Relaxed surfaces of Mg2Cu (I4/mcm)

Miller indices refer to the conventional cell with roughly a = 6.4 Å, c = 5.2 Å. A slab's termination, or an adsorbate's site, needn't be the most stable one. Unless it was free, the lattice is the bulk crystal's, which may come from another functional.

A (211) slab with OH added as an adsorbate (Cu16HMg32O), relaxed in RPBE with the first 24 atoms held:
50
Lattice="-3.9509 8.3084 0 -10.6671 0 0 0 0 23.2888" pbc="T T F"
Cu -13.944 7.46 6.104
Cu -8.61 7.46 6.104
Mg -11.216 3.441 6.222
Mg -5.882 3.441 6.222
Mg -11.269 6.866 6.367
Mg -5.935 6.866 6.367
Mg -8.629 1.444 6.492
Mg -3.296 1.444 6.492
Mg -8.569 4.853 6.919
Mg -3.235 4.853 6.919
Cu -6.021 0.947 7.164
Cu -0.687 0.947 7.164
Cu -7.332 2.883 8.46
Cu -1.998 2.883 8.46
Mg -13.962 7.334 8.739
Mg -8.628 7.334 8.739
Mg -9.979 2.415 9.089
Mg -4.646 2.415 9.089
Mg -11.285 5.23 9.086
Mg -5.951 5.23 9.086
Mg -7.314 0.314 9.531
Mg -1.981 0.314 9.531
Cu -8.615 4.775 9.731
Cu -3.281 4.775 9.731
Cu -9.962 6.676 11.078
Cu -4.614 6.679 11.119
Mg -7.258 2.842 11.249
Mg -1.965 2.817 11.278
Mg -4.648 0.736 11.697
Mg -9.981 0.751 11.706
Mg -7.287 6.211 11.722
Mg -12.619 6.202 11.762
Mg -9.936 4.099 12.042
Mg -4.576 4.12 12.098
Cu -7.302 0.249 12.354
Cu -1.956 0.241 12.358
Cu -8.548 2.206 13.578
Cu -3.233 2.133 13.663
Mg -10.067 6.527 13.888
Mg -4.659 6.61 13.982
Mg -5.981 1.688 14.317
Mg -12.579 4.464 14.399
Mg -11.306 1.554 14.452
Mg -7.275 4.579 14.45
Mg -7.468 7.947 14.517
Mg -12.602 8.041 14.628
Cu -9.928 3.903 14.693
Cu -4.577 3.968 14.721
O -3.85 8.064 15.37
H -4.025 7.849 16.302

A (211) slab with OH added as an adsorbate (Cu16HMg32O), relaxed in RPBE with the first 24 atoms held:
50
Lattice="-3.9509 8.3084 0 -10.6671 0 0 0 0 23.2888" pbc="T T F"
Cu -13.944 7.46 6.104
Cu -8.61 7.46 6.104
Mg -11.216 3.441 6.222
Mg -5.882 3.441 6.222
Mg -11.269 6.866 6.367
Mg -5.935 6.866 6.367
Mg -8.629 1.444 6.492
Mg -3.296 1.444 6.492
Mg -8.569 4.853 6.919
Mg -3.235 4.853 6.919
Cu -6.021 0.947 7.164
Cu -0.687 0.947 7.164
Cu -7.332 2.883 8.46
Cu -1.998 2.883 8.46
Mg -13.962 7.334 8.739
Mg -8.628 7.334 8.739
Mg -9.979 2.415 9.089
Mg -4.646 2.415 9.089
Mg -11.285 5.23 9.086
Mg -5.951 5.23 9.086
Mg -7.314 0.314 9.531
Mg -1.981 0.314 9.531
Cu -8.615 4.775 9.731
Cu -3.281 4.775 9.731
Cu -9.955 6.695 11.116
Cu -4.62 6.693 11.051
Mg -7.325 2.826 11.274
Mg -1.997 2.825 11.294
Mg -9.989 0.743 11.729
Mg -4.665 0.744 11.744
Mg -12.624 6.241 11.719
Mg -7.279 6.207 11.69
Mg -9.96 4.142 12.048
Mg -4.632 4.139 12.051
Cu -2.008 0.239 12.343
Cu -7.297 0.267 12.382
Cu -8.657 2.231 13.645
Cu -3.352 2.255 13.663
Mg -4.649 6.636 13.842
Mg -10.046 6.586 13.947
Mg -11.429 1.633 14.33
Mg -6.07 1.808 14.292
Mg -12.739 4.612 14.458
Mg -7.431 4.657 14.548
Mg -12.7 8.05 14.602
Mg -7.346 8.124 14.601
Cu -10.142 3.888 14.666
Cu -4.735 4.075 14.704
O -8.339 6.494 15.316
H -8.627 6.449 16.246

A (110) slab with OH added as an adsorbate (Cu12HMg24O), relaxed in RPBE with the first 18 atoms held:
38
Lattice="7.9509 4.6285 0 -7.9509 4.6285 0 0 0 22.0253" pbc="T T F"
Mg 0 2.314 5.975
Mg -2.65 6.943 5.975
Mg 2.65 6.943 5.975
Cu -6.626 4.628 6.667
Cu -3.975 4.628 6.667
Cu -1.325 4.628 6.667
Cu 1.325 4.628 6.667
Cu 3.975 4.628 6.667
Cu 6.626 4.628 6.667
Mg -2.65 2.314 7.412
Mg 2.65 2.314 7.412
Mg 0 6.943 7.412
Mg 0 0.763 8.987
Mg -5.301 3.866 8.987
Mg 0 3.866 8.987
Mg 5.301 3.866 8.987
Mg -2.65 5.391 8.987
Mg 2.65 5.391 8.987
Mg -2.715 2.314 10.512
Mg 2.65 2.314 10.54
Mg 0.065 6.943 10.512
Cu -1.325 4.628 11.257
Cu 1.34 4.604 11.335
Cu 3.961 4.604 11.335
Cu 6.626 4.628 11.257
Cu -6.611 4.653 11.335
Cu -3.99 4.653 11.335
Mg -0.039 2.314 12.153
Mg -2.611 6.943 12.153
Mg 2.65 6.943 12.36
Mg -2.61 3.801 13.486
Mg -0.04 5.456 13.486
Mg 5.341 5.456 13.486
Mg -0.04 8.429 13.486
Mg 2.65 3.873 13.576
Mg -5.301 5.384 13.576
O 2.65 2.314 14.794
H 2.65 2.314 15.761
